Relaxed structures from a DFT study of one He atom in organosilicate glass (SiCOH) with CH2 as a quarter of its bridges (modelled as Si32C16O48H32)

They can include metastable forms, forms that only their symmetry keeps from distorting, and reference structures, such as a clean host or a free molecule. Many lattices were held, and may come from another functional. Learned potentials proposed many of the starting structures, and made any amorphous part.

A cell of the film with one added He (16 C, 32 H, 1 He, 48 O and 32 Si atoms), relaxed in r2SCAN+rVV10:
129
Lattice="12.0024 0.1335 0.069 0.1336 11.9619 -0.0575 0.0689 -0.0571 11.9627" pbc="T T T"
H 7.188 0.179 0.145
H 1.147 5.526 0.089
Si 3.207 9.66 0.09
C 4.741 8.645 0.346
H 4.37 7.605 0.392
O 10.426 10.017 0.432
C 8.259 11.806 0.547
O 5.258 2.794 0.623
H 8.775 0.728 0.687
He 2.026 2.356 1.298
O 6.354 5.039 1.468
Si 10.435 6.509 1.516
O 7.13 7.558 1.452
O 2.385 9.849 1.489
H 9.107 4.483 1.705
Si 5.952 8.675 1.743
Si 5.704 3.621 1.919
O 11.899 6.001 2.023
Si 10.467 9.594 1.987
O 10.254 8.003 2.123
O 6.655 10.102 2.06
C 9.089 5.465 2.194
Si 7.367 6.108 2.172
Si 7.917 11.128 2.224
O 11.901 10.035 2.569
O 6.81 2.755 2.705
Si 1.422 9.403 2.721
O 2.324 5.376 2.799
O 9.245 10.335 2.76
O 4.44 3.854 2.883
O 1.407 7.804 2.955
Si 0.982 6.244 3.109
O 5.175 8.187 3.1
H 9.305 5.3 3.259
O 7.443 0.291 3.393
O 6.889 6.291 3.736
H 4.195 11.812 3.689
Si 3.486 4.792 3.782
Si 7.18 1.799 3.959
H 9.178 3.141 4.051
O 1.931 10.141 4.055
Si 5.556 7.074 4.227
H 5.281 10.53 4.178
O 4.339 6.033 4.406
H 11.451 5.158 4.544
C 4.529 11.229 4.561
H 2.232 2.971 4.745
C 0.254 5.723 4.748
C 8.63 2.552 4.798
O 5.899 1.669 4.96
H 9.312 1.736 5.082
C 2.693 3.882 5.155
Si 3.057 10.305 5.192
H 11.776 6.707 5.319
O 5.861 7.794 5.647
O 3.459 8.823 5.733
Si 5.17 0.476 5.775
H 3.433 3.55 5.895
Si 1.353 4.859 5.983
H 9.644 5.647 6.008
H 7.91 5.904 6.164
Si 8.5 3.49 6.435
O 2.396 11.126 6.436
C 8.754 5.33 6.568
O 4.005 1.139 6.715
Si 4.704 8.335 6.652
O 6.385 11.749 6.74
O 1.969 6.032 6.917
H 11.078 0.295 7.002
O 0.513 3.838 6.955
H 6.112 3.621 7.137
O 9.799 2.892 7.243
H 9.52 11.878 7.272
Si 2.715 0.423 7.404
O 1.475 1.438 7.418
H 6.776 1.999 7.372
C 7.002 3.068 7.461
O 4.24 7.139 7.613
O 5.185 9.569 7.561
C 10.337 0.206 7.807
O 7.745 9.932 8.038
Si 6.315 10.662 7.954
Si 0.874 2.764 8.116
Si 2.746 6.772 8.108
H 11.343 6.247 8.226
Si 8.956 5.873 8.366
O 8.404 7.408 8.42
Si 10.104 1.921 8.508
O 1.936 8.108 8.51
O 10.207 9.373 8.529
H 1.213 10.599 8.455
O 3.217 11.871 8.834
H 10.932 4.696 8.898
Si 8.686 8.917 8.895
O 11.57 2.474 9.047
C 10.713 5.767 8.995
Si 10.856 10.828 8.96
O 2.005 3.365 9.094
Si 7.408 3.417 9.229
O 8 4.944 9.327
C 0.609 10.397 9.345
O 2.92 5.832 9.392
C 5.928 11.409 9.599
H 6.436 0.335 9.755
C 8.754 2.227 9.783
Si 1.209 8.725 9.838
H 8.325 1.259 10.066
O 6.053 3.312 10.144
H 0.898 11.146 10.092
Si 4.225 11.932 10.108
Si 2.352 4.536 10.171
H 6.301 10.702 10.349
O 10.019 11.357 10.276
O 12.083 7.812 10.411
O 4.152 1.507 10.64
Si 11.506 6.298 10.596
H 9.224 2.612 10.7
C 8.391 9.085 10.718
H 7.318 9.055 10.926
O 2.315 8.797 11.031
Si 4.795 2.915 11.072
O 3.608 4.013 11.063
C 0.857 4.999 11.126
H 8.8 8.183 11.194
O 3.649 11.033 11.344
H 5.359 8.621 11.356
H 0.358 4.074 11.454
Si 9.278 10.54 11.464
O 10.446 6.396 11.858

A cell of the film with one added He (16 C, 32 H, 1 He, 48 O and 32 Si atoms), relaxed in r2SCAN+rVV10:
129
Lattice="12.0024 0.1335 0.069 0.1336 11.9619 -0.0575 0.0689 -0.0571 11.9627" pbc="T T T"
H 0.947 5.149 0.146
Si 3.235 9.641 0.076
H 7.159 0.122 0.186
H 4.495 7.621 0.273
C 4.802 8.677 0.34
O 10.429 10.004 0.444
He 2.622 6.58 0.495
O 5.239 2.774 0.616
C 8.241 11.766 0.577
H 8.744 0.699 0.704
O 6.365 4.996 1.477
Si 10.43 6.478 1.514
O 7.132 7.521 1.479
O 2.379 9.773 1.461
H 9.116 4.445 1.755
Si 5.964 8.647 1.776
Si 5.702 3.581 1.919
O 11.905 5.985 2.009
Si 10.478 9.565 1.994
O 10.247 7.975 2.112
O 6.677 10.059 2.134
C 9.095 5.438 2.221
Si 7.367 6.068 2.193
Si 7.932 11.095 2.265
O 11.918 9.984 2.573
O 6.799 2.696 2.696
Si 1.439 9.35 2.718
O 2.307 5.311 2.809
O 9.272 10.312 2.785
O 4.442 3.814 2.889
O 1.423 7.756 2.984
Si 0.979 6.2 3.112
O 5.163 8.139 3.113
H 9.318 5.3 3.289
O 7.465 0.259 3.433
H 4.223 11.761 3.692
Si 3.476 4.738 3.789
O 6.873 6.24 3.753
Si 7.178 1.772 3.972
O 1.964 10.109 4.034
H 9.153 3.149 4.056
Si 5.537 7.023 4.242
H 5.308 10.491 4.213
O 4.318 5.986 4.413
H 11.444 5.098 4.532
C 4.547 11.19 4.576
H 2.227 2.912 4.749
C 0.239 5.67 4.741
C 8.621 2.547 4.803
O 5.896 1.644 4.973
H 9.317 1.738 5.073
C 2.683 3.825 5.158
Si 3.068 10.266 5.193
H 11.753 6.648 5.314
O 5.841 7.728 5.671
O 3.458 8.784 5.739
Si 5.168 0.449 5.788
H 3.418 3.501 5.906
Si 1.341 4.81 5.975
H 9.639 5.626 6.011
H 7.904 5.88 6.164
Si 8.495 3.471 6.446
O 2.398 11.082 6.435
C 8.749 5.312 6.574
O 3.992 1.106 6.72
Si 4.692 8.292 6.672
O 6.381 11.73 6.759
O 0.497 3.79 6.944
O 1.968 5.981 6.903
H 11.08 0.263 7.027
H 6.107 3.611 7.153
O 9.789 2.861 7.253
H 9.522 11.848 7.296
Si 2.705 0.381 7.404
O 1.452 1.381 7.412
H 6.766 1.987 7.387
C 6.997 3.054 7.474
O 5.196 9.532 7.562
O 4.201 7.122 7.654
C 10.338 0.178 7.832
Si 6.313 10.635 7.966
Si 0.871 2.719 8.104
Si 2.697 6.74 8.11
O 7.75 9.922 8.059
H 11.298 6.406 8.232
Si 8.951 5.866 8.366
O 8.375 7.393 8.425
Si 10.101 1.898 8.523
O 1.854 8.066 8.482
H 1.217 10.589 8.538
O 10.206 9.339 8.559
H 11.005 4.776 8.767
O 3.207 11.835 8.837
Si 8.678 8.894 8.913
O 2.031 3.32 9.049
C 10.719 5.817 8.964
Si 10.847 10.8 8.99
O 11.57 2.455 9.053
Si 7.409 3.405 9.241
O 8.019 4.924 9.337
O 2.833 5.816 9.412
C 0.591 10.358 9.406
C 5.918 11.378 9.61
H 6.432 0.299 9.769
C 8.749 2.207 9.798
Si 1.213 8.68 9.856
H 8.318 1.241 10.079
Si 4.218 11.914 10.111
O 6.049 3.319 10.152
Si 2.314 4.48 10.161
H 0.864 11.086 10.18
O 9.991 11.335 10.291
H 6.287 10.668 10.36
O 12.145 7.746 10.512
O 4.152 1.498 10.612
Si 11.5 6.247 10.606
H 9.218 2.593 10.716
C 8.393 9.05 10.738
O 2.403 8.78 10.964
H 7.323 9.002 10.954
Si 4.784 2.905 11.064
O 3.586 3.992 11.052
C 0.759 4.825 11.078
H 0.207 3.874 11.152
H 8.817 8.149 11.205
H 5.458 8.768 11.385
O 3.646 11.041 11.369
Si 9.267 10.511 11.486
O 10.425 6.346 11.857
